Relaxed surfaces of PbIn4MgAl4F30 (P-1)

Miller indices refer to the conventional cell with roughly a = 5.0 Å, b = 5.4 Å, c = 18.4 Å, alpha = 92.3°, beta = 97.8°, gamma = 90.0°. A slab's termination, or an adsorbate's site, needn't be the most stable one. Unless it was free, the lattice is the bulk crystal's, which may come from another functional.

A (11-1) slab (12 Al, 90 F, 12 In, 3 Mg and 3 Pb atoms), relaxed in r2SCAN+rVV10:
120
Lattice="7.3244 0 0 -2.2166 18.2539 0 0 0 25.2785" pbc="T T F"
F 6.048 0.329 7.245
F 5.518 14.165 7.171
F 1.343 10.143 7.292
F 0.393 2.514 7.879
F 4.126 5.815 7.948
F 1.9 0.385 8.224
F 3.142 14.759 8.179
F -0.875 11.058 8.3
F 4.11 2.068 8.443
F 4.625 8.712 8.419
F 1.28 12.535 8.35
F 0.809 5.233 8.523
F 5.219 16.397 8.471
F 2.426 7.572 8.684
Al 4.904 14.602 8.68
F 1.109 16.533 8.698
Pb 7.248 0.306 8.844
F 5.964 4.119 8.822
Al 0.878 10.788 8.774
Mg 3.698 0.208 8.922
In 1.218 14.53 8.862
In 4.568 10.738 8.995
F 4.4 12.765 9.077
In 3.955 3.955 9.186
Al 4.083 7.127 9.206
Al 0.275 3.577 9.27
In 0.54 7.097 9.316
F 0.263 9.112 9.408
F 2.598 10.503 9.433
F -0.737 14.315 9.422
F 5.853 6.803 9.527
F 2.023 3.347 9.635
F 3.182 18.018 9.721
F 6.995 2.085 10.1
F 3.483 5.729 10.196
F 4.409 14.966 10.398
F 0.529 11.384 10.484
F -1.546 17.993 10.704
F 3.213 0.75 10.771
F 3.992 8.024 10.79
F 1.726 14.233 10.82
F 0.112 4.435 10.88
F 5.211 10.466 10.918
F 4.537 3.381 11.129
F 1.243 6.868 11.198
F 5.369 12.819 11.919
F 3.125 11.568 11.952
F -0.282 15.288 12.013
F 1.96 16.508 11.955
F 1.415 9.18 12.149
F 5.809 0.92 12.165
F -0.822 7.959 12.2
F 1.049 2.043 12.448
F 2.596 4.43 12.383
F 4.899 5.624 12.392
In 5.043 14.841 12.38
In 1.144 11.203 12.479
Al 4.818 11.219 12.49
Al 1.394 14.843 12.486
Mg 0.281 0.276 12.639
Pb 3.943 0.276 12.639
Al 4.276 3.964 12.793
Al 0.852 7.587 12.788
In 4.526 7.603 12.799
F 4.621 16.764 12.831
In 0.627 3.965 12.898
F 0.771 13.183 12.886
F 3.074 14.376 12.896
F 4.255 9.626 13.129
F -0.832 10.847 13.079
F -0.139 17.887 13.114
F 3.71 2.299 13.323
F 5.952 3.518 13.266
F 2.545 7.239 13.327
F 0.301 5.987 13.36
F 4.427 11.939 14.081
F 1.133 15.426 14.15
F 0.459 8.34 14.36
F 5.558 14.371 14.398
F 3.944 4.573 14.458
F 1.678 10.782 14.488
F 2.457 18.056 14.508
F 7.216 0.813 14.575
F 5.14 7.423 14.794
F 1.261 3.84 14.88
F 2.187 13.077 15.083
F -1.326 16.721 15.179
F 2.488 0.788 15.558
F 3.647 15.459 15.644
F 3.072 8.303 15.846
F -0.183 12.003 15.752
F 6.407 4.491 15.857
F 5.407 9.694 15.87
In 5.13 11.709 15.963
Al 5.395 15.229 16.008
Al 1.587 11.679 16.072
In 1.714 14.852 16.092
F 1.27 6.042 16.201
In 1.102 8.068 16.284
Pb 0.638 0.246 16.435
Mg 4.188 0.344 16.356
In 4.452 4.276 16.416
Al 4.792 8.018 16.504
F -0.294 14.687 16.456
F 4.561 2.273 16.581
Al 0.766 4.205 16.599
F 3.244 11.234 16.594
F 0.451 2.409 16.807
F 4.861 13.573 16.755
F 1.559 16.738 16.836
F 4.39 6.271 16.928
F 1.045 10.094 16.859
F -0.78 7.749 16.978
F 5.987 0.168 17.055
F 2.528 4.047 17.099
F 1.544 12.991 17.33
F 5.277 16.292 17.4
F 1.838 0.223 18.033
F 4.327 8.663 17.986
F 0.151 4.641 18.107

A (11-1) slab (20 Al, 150 F, 20 In, 5 Mg and 5 Pb atoms), relaxed in r2SCAN+rVV10 with the first 74 atoms held:
200
Lattice="7.3244 0 0 -2.2166 18.2539 0 0 0 32.5658" pbc="T T F"
In 0.631 3.937 12.678
Al 4.294 3.976 12.681
F 5.967 3.509 13.148
F 0.317 5.936 13.139
F 2.573 7.149 13.127
F 4.219 9.586 13.114
F -0.851 10.788 13.1
F 0.792 13.206 13.096
F 3.058 14.401 13.057
F 4.667 16.805 13.086
F 3.693 2.304 13.216
F -0.148 17.988 13.28
F 3.989 4.574 14.349
F 0.583 8.191 14.326
F 4.487 11.831 14.302
F 1.109 15.478 14.254
F 7.166 0.997 14.425
F 2.447 18.085 14.497
F 5.126 7.251 14.62
F 1.705 10.892 14.596
F -1.7 14.508 14.573
F 1.18 3.604 14.668
F 2.437 1.095 15.642
F -1.405 16.779 15.706
F 4.946 2.277 15.836
F 1.497 5.876 15.826
F 3.14 8.295 15.823
F 5.394 9.496 15.808
F -0.284 11.933 15.796
F 1.972 13.146 15.784
F 3.646 15.573 15.774
F 6.555 4.681 15.866
In 1.657 15.145 16.244
Al 5.319 15.107 16.241
Pb 0.562 0.552 16.283
Mg 4.224 0.552 16.283
In 4.575 4.213 16.322
Al 0.913 4.252 16.325
In 1.164 7.869 16.297
Al 4.827 7.854 16.296
Al 1.405 11.505 16.269
In 5.068 11.489 16.269
F 3.092 11.064 16.743
F 4.735 13.482 16.74
F -0.323 14.677 16.7
F 1.286 17.081 16.73
F 2.586 3.785 16.792
F 4.26 6.212 16.782
F -0.808 7.426 16.77
F 0.838 9.862 16.758
F 6.012 0.01 16.924
F 0.312 2.58 16.86
F 1.106 12.107 17.946
F 5.052 15.754 17.897
F 0.608 4.85 17.992
F 4.527 8.467 17.97
F 1.283 0.107 18.141
F 3.785 1.273 18.069
F 5.649 11.168 18.24
F 2.243 14.785 18.217
F 5.123 3.881 18.312
F 1.745 7.527 18.264
F 6.38 1.371 19.286
F 2.539 17.055 19.35
F 3.659 12.209 19.439
F -1.409 13.422 19.427
F 0.265 15.85 19.417
F 1.565 2.553 19.48
F 3.174 4.957 19.509
F 5.44 6.152 19.469
F -0.241 8.571 19.466
F 2.013 9.772 19.452
In -1.724 15.421 19.888
Al 1.938 15.383 19.884
F 6.197 0.31 7.152
F 5.354 13.951 7.346
F 1.167 10.111 7.409
F 0.649 2.947 7.503
F 4.107 5.87 7.827
F 1.821 0.442 8.214
F 4.631 8.796 8.324
F 0.812 5.403 8.435
F 1.271 12.562 8.399
F 3.087 14.802 8.392
F 4.112 2.029 8.451
F -0.937 11.199 8.45
F 5.26 16.244 8.494
F 5.971 4.124 8.626
F 2.439 7.679 8.585
Pb 7.209 0.088 8.844
F 0.943 16.516 8.766
Mg 3.601 0.21 8.915
Al 0.81 10.853 8.883
Al 4.833 14.479 8.861
Al 0.343 3.665 8.998
In 1.155 14.524 9.014
In 3.988 3.987 9.07
Al 4.085 7.174 9.079
In 4.52 10.74 9.097
In 0.529 7.261 9.18
F 4.259 12.763 9.348
F 5.855 6.866 9.378
F 2.061 3.457 9.547
F 2.539 10.509 9.479
F 0.169 9.224 9.56
F -0.789 14.21 9.554
F 3.094 17.892 9.62
F -0.222 2.04 9.703
F 3.531 5.784 10.09
F 0.546 11.494 10.592
F 4.429 15.019 10.571
F 0.065 4.364 10.689
F 4.022 8.101 10.658
F -1.615 17.847 10.731
F 3.132 0.645 10.774
F 4.548 3.371 11.018
F 1.228 6.939 11.049
F 5.161 10.563 11.014
F 1.706 14.214 10.961
F 5.799 0.845 12.019
F 1.957 16.496 12.038
F 3.104 11.634 12.128
F 5.355 12.859 12.148
F -0.291 15.3 12.126
F 1.028 2.006 12.212
F 4.931 5.614 12.246
F -0.799 7.997 12.152
F 1.441 9.215 12.171
F 2.612 4.423 12.269
Mg 0.281 0.275 12.579
Pb 3.936 0.282 12.632
In 4.537 7.595 12.646
In 1.119 11.218 12.598
Al 4.789 11.231 12.649
Al 1.378 14.839 12.618
In 5.034 14.874 12.572
Al 0.881 7.574 12.689
Pb 4.513 0.822 19.934
Al 4.854 4.52 19.948
Al 1.443 8.127 19.917
In 1.695 11.763 19.92
Al 5.351 11.785 19.877
Mg 0.843 0.83 19.987
In 1.198 4.485 19.994
In 5.113 8.14 19.968
F 1.301 13.745 20.319
F 3.62 14.936 20.297
F 6.523 4.059 20.44
F 0.877 6.5 20.418
F 3.128 7.725 20.438
F 4.791 10.143 20.395
F -0.294 11.362 20.414
F 5.204 17.353 20.353
F 2.65 0.259 20.546
F 4.275 2.862 20.528
F 5.004 12.419 21.516
F 1.684 15.988 21.548
F 4.526 5.144 21.605
F 1.071 8.796 21.552
F 5.316 0.459 21.792
F 0.522 1.512 21.834
F 2.21 11.257 21.908
F -1.158 14.994 21.876
F 1.803 4.34 21.995
F 5.686 7.864 21.974
F 2.701 13.574 22.476
F 3.138 1.467 22.946
F -0.871 17.319 22.862
F -0.303 5.149 23.012
F 6.063 10.135 23.006
F 4.171 15.902 23.019
F 3.693 8.85 23.087
F 1.973 6.595 23.218
F 0.377 12.492 23.188
In 5.703 12.098 23.386
In 1.712 8.618 23.469
Al 2.147 12.184 23.487
In 2.244 15.371 23.496
In 5.077 4.834 23.552
Al -1.435 15.693 23.568
Mg 4.848 0.894 23.651
Pb 1.239 1.017 23.722
Al 1.399 4.879 23.705
Al 5.422 8.506 23.683
F 5.289 2.842 23.8
F 0.261 15.234 23.94
F 3.793 11.679 23.981
F 0.972 3.114 24.072
F -0.156 8.159 24.116
F 5.42 13.955 24.131
F 2.12 17.33 24.114
F 3.145 4.556 24.173
F 4.961 6.796 24.167
F 1.601 10.563 24.242
F 6.628 0.663 24.352
F 2.125 13.488 24.739
F -1.741 16.412 25.063
F 0.878 5.408 25.22
F 5.065 9.248 25.157
F 2.252 0.795 25.414
